Relaxed structures from a DFT study of As on In's site at the intrinsic stacking fault on (111) in InAs (F-43m)

They can include metastable forms, forms that only their symmetry keeps from distorting, and reference structures, such as a clean host or a free molecule. Many lattices were held, and may come from another functional. Learned potentials proposed many of the starting structures, and made any amorphous part.

A periodic cell with the fault and a point defect at one site (97 As and 95 In atoms), relaxed in r2SCAN:
192
Lattice="13.0058 -7.5089 0 0 15.0178 0 0 0 28.3332" pbc="T T T"
As 13.002 -7.507 2.644
As 6.499 -3.752 2.645
As 10.834 -3.752 2.644
As 4.332 0.002 2.643
As 8.667 0.002 2.644
As 13.002 0.002 2.645
As 2.164 3.757 2.643
As 6.499 3.757 2.645
As 10.834 3.757 2.644
As 4.331 7.511 2.644
As 8.667 7.511 2.644
As 2.164 11.266 2.644
In 8.667 -5.004 3.529
In 13.003 -5.004 3.527
In 2.164 -1.249 3.527
In 6.499 -1.249 3.529
In 10.835 -1.249 3.529
In 4.331 2.505 3.527
In 8.667 2.505 3.529
In 13.002 2.506 3.529
In 2.164 6.259 3.529
In 6.499 6.26 3.529
In 10.835 6.26 3.529
In 4.332 10.014 3.529
As 8.666 -5.003 6.184
As 13.003 -5.004 6.182
As 2.163 -1.247 6.182
As 6.498 -1.248 6.184
As 10.834 -1.248 6.184
As 4.33 2.505 6.182
As 8.667 2.506 6.184
As 13.001 2.506 6.184
As 2.163 6.26 6.185
As 6.499 6.261 6.184
As 10.835 6.261 6.184
As 4.331 10.015 6.184
In 10.836 -6.253 7.067
In 4.33 -2.499 7.067
In 8.667 -2.5 7.067
In 13.002 -2.502 7.068
In 2.164 1.255 7.069
In 6.498 1.255 7.067
In 10.834 1.255 7.07
In 4.331 5.007 7.067
In 8.667 5.009 7.067
In 13.004 5.01 7.067
In 2.164 8.763 7.067
In 6.499 8.763 7.07
As 10.835 -6.253 9.722
As 4.331 -2.501 9.723
As 8.666 -2.5 9.721
As 13.002 -2.501 9.723
As 2.164 1.254 9.722
As 6.499 1.255 9.723
As 10.835 1.254 9.724
As 4.333 5.007 9.723
As 8.669 5.009 9.721
As 13.004 5.008 9.722
As 2.164 8.761 9.721
As 6.499 8.763 9.724
In 13.002 -7.507 10.611
In 6.5 -3.751 10.612
In 10.834 -3.751 10.609
In 4.333 0.002 10.61
In 8.667 0.003 10.611
In 13.004 0.002 10.612
In 2.164 3.758 10.611
In 6.502 3.758 10.609
In 10.836 3.759 10.611
In 4.332 7.51 10.612
In 8.669 7.512 10.611
In 2.165 11.264 10.608
As 6.498 -3.75 13.273
As 10.834 -3.752 13.271
As 0.01 0.008 13.277
As 4.32 0.01 13.276
As 8.665 0.002 13.272
As 13.004 -0.002 13.273
As 2.167 3.741 13.277
As 6.502 3.757 13.271
As 10.838 3.759 13.272
As 4.332 7.508 13.272
As 8.672 7.512 13.272
As 2.165 11.263 13.27
As 2.165 1.253 14.149
In 10.838 -6.252 14.162
In 8.666 -2.5 14.159
In 13.002 -2.506 14.162
In 6.499 1.257 14.162
In 10.835 1.254 14.157
In 4.336 5.005 14.162
In 8.671 5.009 14.159
In 2.165 8.759 14.159
In 6.5 8.762 14.157
In 0.002 12.516 14.162
In 4.328 12.517 14.161
As 10.837 -6.257 16.822
As 4.335 -2.504 16.822
As 8.67 -2.503 16.821
As 13.004 -2.502 16.822
As 2.167 1.252 16.805
As 6.504 1.252 16.822
As 10.838 1.252 16.821
As 4.335 5.007 16.822
As 8.67 5.006 16.821
As 2.167 8.761 16.821
As 6.502 8.76 16.821
As 0 12.514 16.822
In 6.504 -3.755 17.705
In 10.837 -3.754 17.706
In -0.001 0 17.699
In 4.336 0 17.698
In 8.672 0 17.705
In 2.167 3.755 17.698
In 6.503 3.755 17.705
In 10.837 3.754 17.705
In 0 7.511 17.705
In 4.335 7.511 17.705
In 8.669 7.509 17.705
In 2.167 11.263 17.705
As 6.502 -3.755 20.359
As 10.838 -3.755 20.36
As 0 0 20.355
As 4.334 0 20.354
As 8.67 -0.001 20.359
As 2.167 3.753 20.354
As 6.502 3.754 20.36
As 10.838 3.754 20.359
As 0 7.508 20.359
As 4.335 7.508 20.359
As 8.67 7.508 20.359
As 2.167 11.263 20.359
In 8.67 -5.007 21.243
In 2.168 -1.251 21.241
In 6.502 -1.252 21.242
In 10.838 -1.252 21.243
In 0 2.502 21.241
In 4.334 2.502 21.24
In 8.671 2.502 21.243
In 2.167 6.256 21.242
In 6.502 6.257 21.243
In 10.838 6.257 21.243
In 0 10.011 21.243
In 4.335 10.011 21.243
As 8.669 -5.006 23.899
As 2.166 -1.252 23.896
As 6.502 -1.252 23.898
As 10.837 -1.252 23.899
As -0.001 2.502 23.897
As 4.334 2.502 23.896
As 8.669 2.503 23.899
As 2.166 6.257 23.898
As 6.502 6.257 23.899
As 10.837 6.257 23.898
As -0.001 10.011 23.898
As 4.334 10.011 23.899
In 10.837 -6.257 24.782
In 4.334 -2.503 24.782
In 8.67 -2.503 24.783
In 2.167 1.251 24.782
In 6.502 1.251 24.782
In 10.837 1.251 24.783
In -0.001 5.005 24.782
In 4.334 5.005 24.782
In 8.67 5.006 24.783
In 2.167 8.76 24.783
In 6.502 8.76 24.783
In -0.001 12.515 24.782
As 10.835 -6.256 27.438
As 4.332 -2.502 27.437
As 8.667 -2.502 27.438
As 13.002 -2.502 27.438
As 2.164 1.253 27.437
As 6.5 1.253 27.437
As 10.835 1.252 27.438
As 4.333 5.007 27.437
As 8.667 5.007 27.438
As 13.003 5.007 27.437
As 2.164 8.761 27.438
As 6.5 8.762 27.438
In 13.003 -7.508 28.322
In 6.5 -3.753 28.323
In 10.835 -3.753 28.323
In 4.332 0.001 28.321
In 8.667 0.002 28.322
In 13.003 0.001 28.323
In 2.165 3.756 28.321
In 6.5 3.756 28.323
In 10.835 3.756 28.322
In 4.332 7.51 28.322
In 8.668 7.51 28.322
In 2.165 11.265 28.322

A periodic cell with the fault and a point defect at one site (97 As and 95 In atoms), relaxed in r2SCAN:
192
Lattice="13.0058 -7.5089 0 0 15.0178 0 0 0 28.3332" pbc="T T T"
As 6.506 -3.756 2.644
As 10.842 -3.756 2.643
As 0.003 -0.002 2.645
As 4.339 -0.002 2.644
As 8.674 -0.002 2.643
As 2.171 3.752 2.643
As 6.507 3.753 2.643
As 10.842 3.752 2.643
As 0.003 7.506 2.643
As 4.338 7.507 2.643
As 8.674 7.507 2.643
As 2.171 11.261 2.644
In 8.674 -5.008 3.528
In 2.172 -1.254 3.527
In 6.507 -1.253 3.527
In 10.842 -1.253 3.527
In 0.004 2.502 3.526
In 4.339 2.501 3.528
In 8.674 2.501 3.527
In 2.171 6.255 3.527
In 6.506 6.256 3.527
In 10.841 6.255 3.527
In 0.004 10.01 3.529
In 4.339 10.01 3.527
As 8.676 -5.009 6.185
As 2.173 -1.254 6.183
As 6.507 -1.253 6.183
As 10.84 -1.252 6.182
As 0.004 2.504 6.183
As 4.337 2.5 6.184
As 8.673 2.499 6.182
As 2.172 6.257 6.182
As 6.504 6.256 6.182
As 10.838 6.253 6.183
As 0.003 10.012 6.185
As 4.339 10.008 6.183
In 10.847 -6.262 7.064
In 4.341 -2.506 7.065
In 8.675 -2.506 7.068
In 2.167 1.248 7.065
In 6.505 1.249 7.068
In 10.842 1.251 7.068
In 0.003 5.008 7.064
In 4.338 5.003 7.068
In 8.67 5.002 7.064
In 2.171 8.76 7.068
In 6.508 8.759 7.068
In 0.003 12.518 7.065
As 10.862 -6.272 9.727
As 4.338 -2.504 9.719
As 8.676 -2.508 9.722
As 2.15 1.24 9.727
As 6.501 1.249 9.722
As 10.842 1.254 9.721
As 0.002 5.006 9.718
As 4.335 5.002 9.721
As 8.671 5.004 9.718
As 2.169 8.764 9.721
As 6.51 8.759 9.721
As 0.001 12.538 9.727
In 6.507 -3.756 10.609
In 10.847 -3.758 10.612
As 0.003 -0.002 10.611
In 4.333 -0.004 10.613
In 8.672 -0.002 10.607
In 2.165 3.753 10.613
In 6.503 3.752 10.61
In 10.838 3.758 10.613
In 0.003 7.51 10.61
In 4.338 7.508 10.607
In 8.677 7.504 10.613
In 2.17 11.268 10.613
As 6.504 -3.755 13.272
As 10.84 -3.756 13.272
As 0.001 0 13.274
As 4.337 -0.001 13.273
As 8.672 -0.001 13.271
As 2.169 3.754 13.273
As 6.505 3.754 13.272
As 10.84 3.754 13.273
As 0.002 7.508 13.272
As 4.337 7.508 13.271
As 8.672 7.508 13.273
As 2.169 11.263 13.273
In 10.837 -6.257 14.161
In 4.336 -2.504 14.161
In 8.671 -2.503 14.16
In 10.839 1.249 14.16
In 2.17 1.251 14.16
In 6.505 1.25 14.16
In 0.001 5.005 14.161
In 4.337 5.006 14.16
In 8.672 5.005 14.161
In 2.169 8.758 14.16
In 6.503 8.76 14.16
In 0.001 12.513 14.16
As 10.839 -6.257 16.823
As 4.337 -2.503 16.823
As 8.672 -2.503 16.822
As 2.17 1.251 16.822
As 6.505 1.251 16.822
As 10.84 1.251 16.822
As 0.002 5.005 16.823
As 4.337 5.005 16.822
As 8.673 5.006 16.823
As 2.17 8.76 16.822
As 6.505 8.76 16.822
As 0.002 12.513 16.823
In 6.505 -3.755 17.705
In 10.84 -3.754 17.707
In 0.002 0 17.701
In 4.338 0 17.706
In 8.673 0 17.705
In 2.17 3.754 17.706
In 6.505 3.754 17.705
In 10.84 3.753 17.707
In 0.002 7.508 17.705
In 4.338 7.509 17.705
In 8.672 7.509 17.707
In 2.17 11.262 17.706
As 6.505 -3.756 20.36
As 10.84 -3.755 20.361
As 0.002 -0.001 20.357
As 4.337 -0.002 20.36
As 8.673 -0.001 20.359
As 2.169 3.753 20.36
As 6.505 3.753 20.36
As 10.84 3.753 20.361
As 0.002 7.508 20.36
As 4.337 7.508 20.359
As 8.672 7.507 20.361
As 2.17 11.262 20.36
In 8.673 -5.007 21.243
In 2.169 -1.252 21.243
In 6.506 -1.252 21.244
In 10.84 -1.252 21.244
In 0.002 2.501 21.243
In 4.337 2.502 21.244
In 8.672 2.501 21.244
In 2.17 6.257 21.244
In 6.505 6.256 21.244
In 10.841 6.257 21.243
In 0.002 10.011 21.244
In 4.338 10.01 21.244
As 8.673 -5.008 23.899
As 2.17 -1.253 23.898
As 6.506 -1.254 23.899
As 10.841 -1.253 23.899
As 0.003 2.5 23.898
As 4.338 2.501 23.899
As 8.673 2.501 23.899
As 2.17 6.256 23.899
As 6.505 6.255 23.899
As 10.842 6.256 23.898
As 0.003 10.01 23.899
As 4.339 10.01 23.899
In 10.841 -6.259 24.783
In 4.338 -2.505 24.782
In 8.674 -2.505 24.783
In 2.171 1.25 24.783
In 6.506 1.249 24.783
In 10.841 1.25 24.783
In 0.003 5.004 24.782
In 4.338 5.004 24.783
In 8.674 5.004 24.782
In 2.171 8.759 24.783
In 6.506 8.758 24.783
In 0.003 12.513 24.783
As 10.842 -6.26 27.438
As 4.339 -2.505 27.437
As 8.674 -2.506 27.438
As 2.171 1.249 27.438
As 6.506 1.249 27.438
As 10.842 1.249 27.438
As 0.004 5.003 27.437
As 4.339 5.004 27.438
As 8.674 5.003 27.437
As 2.171 8.758 27.438
As 6.507 8.758 27.438
As 0.004 12.513 27.438
In 6.506 -3.756 28.322
In 10.843 -3.756 28.321
In 0.003 -0.002 28.322
In 4.339 -0.003 28.322
In 8.674 -0.002 28.321
In 2.171 3.752 28.322
In 6.507 3.753 28.321
In 10.842 3.753 28.322
In 0.004 7.506 28.322
In 4.339 7.507 28.321
In 8.675 7.506 28.322
In 2.172 11.261 28.322

A periodic cell with the fault and a point defect at one site (97 As and 95 In atoms), relaxed in r2SCAN:
192
Lattice="13.0058 -7.5089 0 0 15.0178 0 0 0 28.3332" pbc="T T T"
As 6.505 -3.756 2.645
As 10.84 -3.756 2.644
As 0.002 -0.002 2.643
As 4.337 -0.002 2.644
As 8.673 -0.002 2.644
As 2.17 3.752 2.643
As 6.505 3.753 2.645
As 10.84 3.753 2.644
As 0.002 7.507 2.645
As 4.337 7.507 2.644
As 8.673 7.507 2.643
As 2.169 11.261 2.644
In 8.673 -5.008 3.528
In 2.17 -1.253 3.528
In 6.505 -1.253 3.529
In 10.84 -1.253 3.529
In 0.002 2.501 3.528
In 4.337 2.501 3.529
In 8.673 2.501 3.528
In 2.17 6.256 3.528
In 6.505 6.256 3.529
In 10.841 6.256 3.528
In 0.002 10.011 3.529
In 4.337 10.01 3.529
As 8.673 -5.008 6.184
As 2.17 -1.253 6.183
As 6.506 -1.254 6.184
As 10.841 -1.253 6.184
As 0.003 2.501 6.183
As 4.338 2.501 6.184
As 8.673 2.501 6.184
As 2.17 6.256 6.183
As 6.505 6.255 6.184
As 10.841 6.255 6.183
As 0.003 10.01 6.184
As 4.338 10.009 6.184
In 10.841 -6.259 7.067
In 4.338 -2.505 7.067
In 8.674 -2.505 7.068
In 2.17 1.25 7.068
In 6.506 1.249 7.068
In 10.841 1.25 7.068
In 0.003 5.004 7.067
In 4.338 5.004 7.068
In 8.673 5.004 7.067
In 2.171 8.759 7.068
In 6.506 8.758 7.068
In 0.003 12.513 7.068
As 10.842 -6.259 9.722
As 4.337 -2.504 9.721
As 8.673 -2.505 9.723
As 2.169 1.249 9.722
As 6.505 1.249 9.723
As 10.84 1.25 9.723
As 0.002 5.004 9.721
As 4.337 5.004 9.723
As 8.673 5.005 9.722
As 2.17 8.759 9.723
As 6.506 8.759 9.723
As 0.002 12.515 9.722
In 6.505 -3.755 10.61
In 10.841 -3.757 10.611
In 0.002 -0.001 10.616
In 4.336 -0.001 10.611
In 8.673 -0.001 10.612
In 2.17 3.752 10.611
In 6.506 3.753 10.61
In 10.842 3.754 10.611
In 0.003 7.507 10.61
In 4.338 7.507 10.612
In 8.675 7.508 10.611
In 2.169 11.263 10.611
As 6.506 -3.756 13.272
As 10.842 -3.755 13.275
As 0.003 -0.002 13.277
As 4.338 -0.002 13.274
As 8.674 -0.001 13.274
As 2.169 3.754 13.274
As 6.505 3.753 13.272
As 10.84 3.754 13.274
As 0.003 7.509 13.272
As 4.338 7.507 13.274
As 8.673 7.507 13.274
As 2.171 11.263 13.274
In 10.839 -6.258 14.163
In 4.338 -2.505 14.16
In 8.673 -2.505 14.161
In 2.172 1.251 14.163
In 6.505 1.25 14.161
In 10.841 1.251 14.162
In 0.002 5.006 14.16
In 4.338 5.004 14.162
In 8.671 5.004 14.16
In 2.17 8.759 14.161
In 6.506 8.76 14.161
In 0.002 12.51 14.163
As 10.849 -6.263 16.828
As 4.338 -2.504 16.822
As 8.674 -2.506 16.822
As 2.164 1.248 16.828
As 6.504 1.25 16.822
As 10.842 1.251 16.822
As 0.003 5.007 16.822
As 4.338 5.003 16.822
As 8.672 5.004 16.822
As 2.171 8.76 16.822
As 6.507 8.76 16.822
As 0.002 12.521 16.828
In 6.508 -3.756 17.704
In 10.843 -3.753 17.706
As 0.004 -0.002 17.692
In 4.339 -0.003 17.707
In 8.673 -0.002 17.702
In 2.168 3.757 17.707
In 6.504 3.752 17.705
In 10.837 3.754 17.707
In 0.003 7.511 17.705
In 4.339 7.507 17.703
In 8.672 7.505 17.706
In 2.173 11.262 17.706
As 0.002 0 20.316
As 6.504 -3.755 20.359
As 10.837 -3.755 20.359
As 4.34 0.002 20.36
As 8.673 -0.001 20.359
As 2.173 3.754 20.36
As 6.507 3.754 20.36
As 10.842 3.75 20.36
As 0.003 7.507 20.36
As 4.338 7.508 20.359
As 8.671 7.511 20.359
As 2.169 11.259 20.359
In 8.67 -5.005 21.246
In 2.171 -1.253 21.229
In 6.507 -1.252 21.245
In 10.84 -1.252 21.244
In 0.002 2.504 21.23
In 4.34 2.504 21.246
In 8.673 2.501 21.244
In 2.172 6.258 21.245
In 6.505 6.257 21.245
In 10.84 6.256 21.23
In 0.002 10.008 21.246
In 4.338 10.01 21.245
As 8.673 -5.007 23.9
As 2.167 -1.251 23.888
As 6.505 -1.253 23.899
As 10.841 -1.254 23.899
As 0.003 2.498 23.889
As 4.338 2.501 23.9
As 8.674 2.502 23.899
As 2.17 6.255 23.899
As 6.506 6.256 23.899
As 10.844 6.257 23.889
As 0.003 10.01 23.9
As 4.338 10.011 23.899
In 10.843 -6.26 24.78
In 4.334 -2.502 24.781
In 8.673 -2.504 24.784
In 2.17 1.249 24.78
In 6.507 1.25 24.784
In 10.841 1.249 24.784
In 0.003 5.001 24.781
In 4.339 5.005 24.784
In 8.677 5.006 24.781
In 2.171 8.758 24.784
In 6.505 8.759 24.784
In 0.003 12.515 24.78
As 10.841 -6.259 27.436
As 4.337 -2.505 27.436
As 8.673 -2.505 27.439
As 2.17 1.249 27.435
As 6.506 1.25 27.438
As 10.841 1.25 27.438
As 0.003 5.003 27.436
As 4.338 5.004 27.438
As 8.674 5.004 27.437
As 2.17 8.758 27.439
As 6.506 8.759 27.438
As 0.003 12.513 27.436
In 6.505 -3.756 28.323
In 10.842 -3.757 28.321
In 0.003 -0.001 28.321
In 4.338 -0.002 28.321
In 8.674 -0.002 28.322
In 2.171 3.752 28.321
In 6.507 3.753 28.323
In 10.842 3.753 28.322
In 0.003 7.506 28.323
In 4.339 7.507 28.322
In 8.674 7.507 28.321
In 2.171 11.262 28.322

A periodic cell with the fault and a point defect at one site (97 As and 95 In atoms), relaxed in r2SCAN:
192
Lattice="13.0058 -7.5089 0 0 15.0178 0 0 0 28.3332" pbc="T T T"
As 6.505 -3.755 2.644
As 10.841 -3.756 2.645
As 0.004 0 2.642
As 4.336 0 2.641
As 8.672 -0.001 2.644
As 2.17 3.752 2.641
As 6.505 3.753 2.646
As 10.841 3.754 2.644
As 0.002 7.507 2.644
As 4.337 7.507 2.644
As 8.674 7.508 2.643
As 2.17 11.262 2.645
In 8.673 -5.007 3.528
In 2.17 -1.252 3.528
In 6.504 -1.252 3.529
In 10.84 -1.252 3.528
In 0.004 2.502 3.528
In 4.337 2.501 3.528
In 8.674 2.502 3.528
In 2.17 6.255 3.529
In 6.506 6.257 3.528
In 10.842 6.257 3.529
In 0.002 10.01 3.528
In 4.338 10.01 3.528
As 8.673 -5.007 6.183
As 2.17 -1.253 6.183
As 6.506 -1.253 6.184
As 10.841 -1.253 6.183
As 0.003 2.502 6.183
As 4.338 2.502 6.183
As 8.673 2.502 6.183
As 2.17 6.257 6.184
As 6.506 6.256 6.183
As 10.841 6.256 6.184
As 0.003 10.011 6.183
As 4.338 10.011 6.183
In 10.841 -6.258 7.067
In 4.338 -2.504 7.067
In 8.674 -2.504 7.068
In 2.171 1.25 7.066
In 6.506 1.25 7.067
In 10.841 1.251 7.066
In 0.003 5.005 7.067
In 4.338 5.005 7.067
In 8.674 5.005 7.068
In 2.171 8.76 7.068
In 6.506 8.759 7.067
In 0.003 12.514 7.067
As 10.841 -6.258 9.721
As 4.337 -2.504 9.721
As 8.673 -2.504 9.722
As 2.17 1.25 9.72
As 6.505 1.251 9.721
As 10.84 1.25 9.721
As 0.002 5.005 9.721
As 4.338 5.005 9.721
As 8.673 5.005 9.722
As 2.17 8.76 9.722
As 6.505 8.759 9.721
As 0.003 12.514 9.721
In 6.505 -3.755 10.61
In 10.841 -3.756 10.611
In 0.003 -0.001 10.61
In 4.338 -0.001 10.61
In 8.673 -0.001 10.609
In 2.17 3.754 10.609
In 6.505 3.754 10.611
In 10.841 3.754 10.609
In 0.003 7.508 10.61
In 4.338 7.508 10.609
In 8.673 7.508 10.609
In 2.17 11.263 10.611
As 6.505 -3.756 13.272
As 10.841 -3.756 13.273
As 0.003 -0.001 13.272
As 4.338 -0.001 13.272
As 8.673 -0.001 13.271
As 2.17 3.753 13.271
As 6.506 3.753 13.273
As 10.841 3.753 13.271
As 0.002 7.507 13.272
As 4.338 7.507 13.271
As 8.673 7.508 13.271
As 2.17 11.262 13.273
In 10.84 -6.26 14.16
In 4.338 -2.504 14.16
In 8.672 -2.504 14.159
In 2.17 1.25 14.16
In 6.505 1.249 14.16
In 10.84 1.25 14.16
In 0.003 5.004 14.16
In 4.337 5.004 14.16
In 8.674 5.005 14.159
In 2.17 8.758 14.159
In 6.505 8.758 14.16
In 0.002 12.513 14.16
As 10.842 -6.259 16.822
As 4.338 -2.504 16.822
As 8.673 -2.504 16.821
As 2.171 1.25 16.823
As 6.506 1.25 16.822
As 10.841 1.25 16.822
As 0.003 5.004 16.822
As 4.338 5.004 16.822
As 8.675 5.005 16.821
As 2.171 8.758 16.821
As 6.506 8.759 16.822
As 0.003 12.513 16.822
In 6.506 -3.756 17.704
In 10.841 -3.755 17.705
In 0.003 -0.002 17.704
In 4.339 -0.001 17.705
In 8.674 -0.002 17.705
In 2.171 3.753 17.704
In 6.507 3.754 17.705
In 10.842 3.753 17.704
In 0.004 7.507 17.704
In 4.339 7.507 17.704
In 8.674 7.507 17.704
In 2.171 11.261 17.705
As 6.506 -3.757 20.359
As 10.842 -3.757 20.36
As 4.339 -0.003 20.36
As 8.674 -0.001 20.359
As 2.17 3.756 20.36
As 6.504 3.752 20.36
As 10.84 3.751 20.359
As 0.001 7.509 20.359
As 4.339 7.508 20.359
As 8.672 7.508 20.359
As 2.17 11.263 20.36
As 0 15.015 20.36
In 8.675 -5.007 21.243
In 6.508 -1.254 21.241
In 10.841 -1.254 21.243
In 2.17 -1.249 21.242
In 0.007 2.499 21.241
In 4.334 2.5 21.242
In 8.672 2.501 21.244
In 2.171 6.26 21.241
In 6.505 6.255 21.244
In 10.838 6.254 21.241
In 0.003 10.012 21.244
In 4.337 10.011 21.244
As 8.677 -5.007 23.898
As 6.506 -1.254 23.897
As 10.843 -1.256 23.898
As 2.169 -1.233 23.905
As 0.02 2.491 23.904
As 4.321 2.492 23.905
As 8.669 2.5 23.899
As 2.17 6.257 23.896
As 6.503 6.253 23.898
As 10.839 6.255 23.896
As 0.004 10.014 23.899
As 4.337 10.013 23.899
In 4.339 -2.501 24.785
In 8.675 -2.505 24.781
As 2.17 1.25 24.782
In 6.502 1.246 24.786
In 10.84 1.25 24.78
In 0.007 5.004 24.785
In 4.333 5.005 24.785
In 8.671 5.003 24.782
In 2.17 8.762 24.782
In 6.506 8.758 24.78
In 10.843 8.755 24.785
In 0 12.517 24.785
As 10.841 -6.256 27.439
As 8.671 -2.503 27.437
As 2.172 1.25 27.416
As 6.506 1.253 27.439
As 10.841 1.25 27.436
As 0 5.004 27.438
As 4.34 5.004 27.439
As 8.675 5.005 27.437
As 2.17 8.757 27.437
As 6.506 8.759 27.436
As 0.005 12.513 27.439
As 4.336 12.512 27.439
In 6.506 -3.756 28.323
In 10.838 -3.754 28.324
In 0.002 -0.001 28.319
In 4.34 -0.003 28.318
In 8.674 -0.001 28.323
In 2.171 3.756 28.318
In 6.509 3.755 28.325
In 10.841 3.752 28.322
In 0.002 7.508 28.323
In 4.339 7.508 28.322
In 8.673 7.508 28.322
In 2.17 11.258 28.324

A periodic cell with the fault and a point defect at one site (97 As and 95 In atoms), relaxed in r2SCAN:
192
Lattice="13.0058 -7.5089 0 0 15.0178 0 0 0 28.3332" pbc="T T T"
As 6.504 -3.755 2.644
As 10.839 -3.757 2.645
As 0.004 -0.002 2.624
As 4.338 0.001 2.644
As 8.673 -0.001 2.642
As 2.172 3.752 2.645
As 6.507 3.754 2.644
As 10.842 3.752 2.645
As 0.002 7.506 2.644
As 4.338 7.507 2.642
As 8.673 7.51 2.645
As 2.168 11.26 2.644
In 8.671 -5.006 3.531
In 2.173 -1.254 3.525
In 6.507 -1.252 3.529
In 10.84 -1.252 3.529
In 0.003 2.504 3.525
In 4.341 2.503 3.53
In 8.673 2.501 3.528
In 2.171 6.257 3.529
In 6.505 6.257 3.529
In 10.84 6.256 3.525
In 0.003 10.008 3.53
In 4.338 10.01 3.528
As 8.674 -5.007 6.185
As 2.171 -1.253 6.181
As 6.506 -1.253 6.184
As 10.842 -1.254 6.183
As 0.004 2.5 6.181
As 4.339 2.502 6.185
As 8.674 2.502 6.183
As 2.17 6.255 6.183
As 6.507 6.256 6.183
As 10.842 6.256 6.181
As 0.003 10.01 6.185
As 4.338 10.011 6.183
In 10.843 -6.259 7.067
In 4.338 -2.504 7.069
In 8.674 -2.504 7.068
In 2.171 1.25 7.067
In 10.841 1.249 7.067
In 6.508 1.25 7.067
In 0.004 5.003 7.069
In 4.339 5.005 7.067
In 8.676 5.005 7.069
In 2.172 8.758 7.067
In 6.506 8.759 7.068
In 0.004 12.514 7.067
As 10.841 -6.259 9.721
As 4.339 -2.505 9.723
As 8.674 -2.504 9.722
As 2.171 1.25 9.721
As 6.506 1.25 9.721
As 10.841 1.25 9.721
As 0.003 5.005 9.723
As 4.339 5.005 9.721
As 8.673 5.004 9.723
As 2.171 8.759 9.721
As 6.506 8.759 9.722
As 0.003 12.514 9.721
In 6.507 -3.756 10.612
In 10.842 -3.756 10.61
In 0.004 -0.001 10.61
In 4.339 -0.001 10.61
In 8.674 -0.001 10.61
In 2.171 3.753 10.61
In 6.506 3.753 10.612
In 10.842 3.753 10.61
In 0.003 7.508 10.612
In 4.339 7.508 10.61
In 8.674 7.508 10.61
In 2.171 11.262 10.61
As 6.506 -3.756 13.274
As 10.841 -3.756 13.272
As 0.003 -0.001 13.272
As 4.338 -0.001 13.272
As 8.673 -0.001 13.272
As 2.171 3.753 13.272
As 6.505 3.753 13.273
As 10.841 3.753 13.272
As 0.003 7.508 13.273
As 4.338 7.508 13.272
As 8.673 7.508 13.272
As 2.17 11.262 13.272
In 10.84 -6.259 14.161
In 4.337 -2.504 14.159
In 8.673 -2.504 14.161
In 6.505 1.25 14.161
In 2.17 1.25 14.16
In 10.84 1.25 14.161
In 0.003 5.004 14.159
In 4.337 5.005 14.161
In 8.673 5.005 14.159
In 2.17 8.759 14.161
In 6.505 8.759 14.161
In 0.002 12.513 14.16
As 10.84 -6.258 16.823
As 4.337 -2.503 16.821
As 8.673 -2.503 16.823
As 2.17 1.251 16.822
As 6.505 1.251 16.823
As 10.84 1.251 16.823
As 0.002 5.005 16.821
As 4.337 5.006 16.823
As 8.673 5.006 16.821
As 2.17 8.76 16.823
As 6.505 8.76 16.823
As 0.002 12.514 16.822
In 6.505 -3.754 17.705
In 10.841 -3.754 17.705
In 0.002 0 17.705
In 4.338 0 17.705
In 8.673 0 17.706
In 2.17 3.754 17.705
In 6.506 3.755 17.705
In 10.84 3.754 17.705
In 0.003 7.508 17.705
In 4.338 7.509 17.706
In 8.673 7.508 17.705
In 2.17 11.263 17.705
As 6.503 -3.754 20.359
As 10.839 -3.754 20.36
As 0.001 0 20.36
As 4.337 0 20.359
As 8.672 0 20.36
As 2.169 3.754 20.36
As 6.505 3.755 20.359
As 10.839 3.754 20.36
As 0.001 7.508 20.359
As 4.336 7.508 20.36
As 8.671 7.509 20.36
As 2.169 11.263 20.359
In 8.671 -5.005 21.244
In 2.17 -1.252 21.242
In 6.504 -1.251 21.243
In 10.84 -1.251 21.243
In 0.001 2.503 21.242
In 4.337 2.503 21.244
In 8.672 2.503 21.243
In 2.169 6.257 21.243
In 6.504 6.257 21.243
In 10.839 6.257 21.243
In 0.001 10.011 21.244
In 4.337 10.012 21.243
As 8.673 -5.007 23.9
As 2.171 -1.253 23.898
As 6.505 -1.251 23.898
As 10.838 -1.25 23.899
As 0 2.505 23.899
As 4.334 2.502 23.9
As 8.67 2.501 23.899
As 2.169 6.258 23.899
As 6.502 6.257 23.899
As 10.836 6.256 23.899
As 0.001 10.014 23.9
As 4.337 10.01 23.898
In 10.843 -6.26 24.782
In 4.34 -2.505 24.781
In 8.672 -2.504 24.784
In 2.164 1.249 24.78
In 6.502 1.251 24.784
In 10.84 1.253 24.784
In 0.001 5.009 24.781
In 4.335 5.004 24.784
In 8.668 5.004 24.781
In 2.168 8.761 24.783
In 6.506 8.76 24.784
In 0.001 12.52 24.781
As 10.858 -6.269 27.444
As 4.338 -2.505 27.436
As 8.675 -2.506 27.438
As 2.15 1.239 27.444
As 6.499 1.25 27.438
As 10.841 1.255 27.438
As 0.001 5.007 27.436
As 4.333 5.001 27.438
As 8.67 5.005 27.436
As 2.168 8.764 27.438
As 6.508 8.759 27.439
As 0.002 12.537 27.444
In 6.507 -3.756 28.321
In 10.844 -3.756 28.324
As 0.001 0 28.32
In 4.333 -0.005 28.324
In 8.671 0 28.319
In 2.163 3.752 28.324
In 6.501 3.752 28.321
In 10.838 3.759 28.324
In 0.001 7.511 28.321
In 4.336 7.507 28.319
In 8.675 7.504 28.324
In 2.171 11.268 28.324
